Relaxed structures: R-3m KErS2(10-14) on P4mm BaTiO3(210)

1 cell of KErS2(10-14) on 1 of BaTiO3(210), with [1-210] along [001]; the film is strained by +3.4% and +1.5% in the plane and −0.7% along its normal. The learned potential PET-MAD placed the film on the substrate, for up to three pairs of terminations. DFT then relaxed up to 6 Å on each side of the interface, with the rest of the substrate held and the rest of the film rigid, and the same atoms of each slab alone.

The interface (11 Ba, 7 Er, 7 K, 33 O, 14 S and 11 Ti atoms), relaxed in r2SCAN+rVV10:
83
Lattice="4.0379 0 0 0 8.891 0 0 0 51.84" pbc="T T F"
O 1.963 1.147 6.669
Ba 4.011 5.435 6.801
O 3.969 2.899 7.457
O 1.975 7.042 7.523
Ti 2.055 2.573 7.646
Ba 0.012 0.02 8.101
O 1.955 4.552 8.256
Ti 2.047 6.312 9.233
O 1.974 1.81 9.308
O 3.962 6.265 9.264
Ba 0.009 3.605 10.203
O 1.954 8.04 10.15
O 3.939 0.886 11.03
Ti 2.115 0.859 11.069
O 1.971 5.321 11.07
O 1.974 2.667 11.94
Ba 0.013 7.113 11.94
O 1.974 0 12.829
Ti 2.087 4.446 12.829
O 3.953 4.446 12.829
Ba 0.013 1.778 13.718
O 1.974 6.224 13.718
O 1.974 3.556 14.607
Ti 2.087 8.002 14.607
O 3.953 8.002 14.607
O 1.974 0.889 15.496
Ba 0.013 5.335 15.496
Ti 2.087 2.667 16.385
O 3.953 2.667 16.385
O 1.974 7.113 16.385
Ba 0.013 0 17.274
O 1.974 4.446 17.274
O 1.974 1.778 18.163
Ti 2.087 6.224 18.163
O 3.953 6.224 18.163
Ba 0.013 3.556 19.052
O 1.974 8.002 19.052
Ti 2.087 0.889 19.942
O 3.953 0.889 19.942
O 1.974 5.335 19.942
O 1.965 2.714 20.87
Ba 0.011 7.166 20.861
O 1.965 0.062 21.638
Ti 2.095 4.5 21.663
O 3.939 4.431 21.788
Ba 4.032 1.712 22.573
O 1.957 6.173 22.594
O 3.955 7.981 23.447
Ti 2.077 7.919 23.619
O 1.984 3.55 23.732
O 1.98 0.916 24.356
Ba 4.035 5.359 24.482
Ti 2 2.46 25.184
O 1.979 7.107 25.154
O 4.003 2.639 25.512
K 4.009 7.92 26.788
S 1.991 4.669 27.116
S 1.99 1.203 27.691
Er 4.01 3.026 27.709
K 1.99 5.634 30.269
Er 1.99 1.09 30.44
S 4.009 2.987 30.353
S 4.009 8.137 30.543
S 1.991 1.122 33.112
K 4.008 3.628 33.295
Er 4.009 8.074 33.294
S 1.989 6.133 33.48
S 4.01 8.108 36.004
K 1.989 1.723 36.187
Er 1.99 6.169 36.187
S 4.008 4.228 36.372
S 1.991 6.203 38.897
Er 4.009 4.264 39.079
K 4.008 8.709 39.08
S 1.989 2.323 39.265
S 4.008 4.23 41.857
Er 1.989 2.35 42.026
K 1.989 6.735 42.018
S 4.007 0.416 42.084
Er 4.007 0.262 44.72
S 1.991 2.2 44.767
K 4.013 4.804 45.065
S 1.99 7.392 45.079

The strained slab of R-3m KErS2(10-14) alone (7 Er, 7 K and 14 S atoms), relaxed in r2SCAN+rVV10:
28
Lattice="4.0379 0 0 0 8.891 0 0 0 32" pbc="T T F"
K 4.011 7.465 7.146
S 1.993 4.817 7.169
S 1.992 1.188 7.481
Er 4.011 3.088 7.546
S 4.011 2.934 10.131
Er 1.992 1.031 10.199
K 1.993 5.543 10.202
S 4.011 8.071 10.366
S 1.991 1.077 12.923
K 4.009 3.583 13.106
Er 4.009 8.028 13.106
S 1.989 6.088 13.291
S 4.01 8.062 15.816
K 1.99 1.678 15.998
Er 1.99 6.123 15.998
S 4.008 4.183 16.184
S 1.991 6.157 18.708
Er 4.009 4.218 18.891
K 4.009 8.664 18.891
S 1.989 2.278 19.076
S 4.009 4.184 21.668
Er 1.99 2.305 21.838
K 1.99 6.69 21.829
S 4.007 0.371 21.895
Er 4.008 0.217 24.531
S 1.992 2.154 24.578
K 4.013 4.759 24.876
S 1.99 7.347 24.891

The interface (11 Ba, 7 Er, 7 K, 33 O, 14 S and 11 Ti atoms), relaxed in r2SCAN+rVV10:
83
Lattice="4.0379 0 0 0 8.891 0 0 0 53.76" pbc="T T F"
O 3.878 2.6 7.353
Ti 2.057 2.871 7.785
O 1.995 7.292 7.796
Ba 4.03 8.812 8.433
O 1.975 4.438 8.531
O 1.952 1.781 9.186
Ti 2.083 6.333 9.241
O 3.945 6.262 9.466
O 1.95 8.058 10.344
Ba 0.004 3.646 10.373
O 3.93 0.906 11.137
Ti 2.094 0.82 11.274
O 1.968 5.273 11.287
O 1.96 2.625 12.06
Ba 0.011 7.054 12.055
O 1.974 0 12.987
Ti 2.087 4.446 12.987
O 3.953 4.446 12.987
Ba 0.013 1.778 13.877
O 1.974 6.224 13.877
O 1.974 3.556 14.766
Ti 2.087 8.002 14.766
O 3.953 8.002 14.766
O 1.974 0.889 15.655
Ba 0.013 5.335 15.655
Ti 2.087 2.667 16.544
O 3.953 2.667 16.544
O 1.974 7.113 16.544
Ba 0.013 0 17.433
O 1.974 4.446 17.433
O 1.974 1.778 18.322
Ti 2.087 6.224 18.322
O 3.953 6.224 18.322
Ba 0.013 3.556 19.211
O 1.974 8.002 19.211
Ti 2.087 0.889 20.1
O 3.953 0.889 20.1
O 1.974 5.335 20.1
O 1.972 2.69 21
Ba 0.012 7.129 21.01
O 1.972 0.042 21.858
Ti 2.121 4.477 21.852
O 3.933 4.453 21.89
Ba 0.014 1.73 22.702
O 1.955 6.212 22.774
O 1.958 3.592 23.669
Ti 2.056 7.864 23.697
O 3.954 7.985 23.665
O 1.938 0.823 24.715
Ba 0.01 5.319 25.071
Ti 2.092 2.665 25.214
O 3.942 2.509 25.316
O 1.975 7.179 25.395
Ba 4.004 8.825 26.198
O 1.928 3.96 26.503
S 3.969 5.981 28.474
Er 1.944 4.093 28.612
S 3.962 2.069 28.852
K 1.957 8.365 29.073
S 1.944 3.986 31.433
Er 3.964 2.157 31.626
K 3.965 6.492 31.665
S 1.944 0.256 31.869
S 3.964 2.162 34.362
Er 1.944 0.223 34.544
K 1.944 4.668 34.545
S 3.962 7.173 34.73
S 1.945 0.257 37.254
K 3.963 2.763 37.437
Er 3.963 7.209 37.437
S 1.943 5.268 37.622
S 3.964 7.243 40.146
K 1.944 0.858 40.329
Er 1.944 5.303 40.329
S 3.962 3.363 40.514
S 1.944 5.27 43.107
S 1.942 1.456 43.334
Er 3.962 3.39 43.276
K 3.962 7.775 43.268
Er 1.943 1.302 45.97
S 3.964 3.24 46.017
K 1.948 5.844 46.315
S 3.963 8.432 46.329
